Relaxed crystal structures

Hf36O (P-3m1), no spin, relaxed in r2SCAN:
{"group": "P-3m1", "cell": {"a": 9.599, "c": 10.123}, "sites": [["O", "1a", 0, 0, 0], ["Hf", "6i", 0.1111, 0.8889, 0.1276], ["Hf", "6i", 0.4442, 0.5558, 0.1262], ["Hf", "6i", 0.7775, 0.2225, 0.1271], ["Hf", "6i", 0.1116, 0.8884, 0.6263], ["Hf", "6i", 0.4445, 0.5555, 0.6254], ["Hf", "6i", 0.7775, 0.2225, 0.626]]}

Hf4CN (I41md), relaxed in PBEsol:
{"group": "I4_1md", "cell": {"a": 7.543, "c": 6.548}, "sites": [["Hf", "8b", 0, 0.2025, 0], ["Hf", "8b", 0, 0.2043, 0.4937], ["C", "4a", 0, 0, 0.7434], ["N", "4a", 0, 0, 0.2507]]}

Hf4CN (I41md), no spin, relaxed in r2SCAN:
{"group": "I4_1md", "cell": {"a": 7.586, "c": 6.596}, "sites": [["Hf", "8b", 0, 0.2026, 0], ["Hf", "8b", 0, 0.2044, 0.4936], ["C", "4a", 0, 0, 0.7427], ["N", "4a", 0, 0, 0.2512]]}
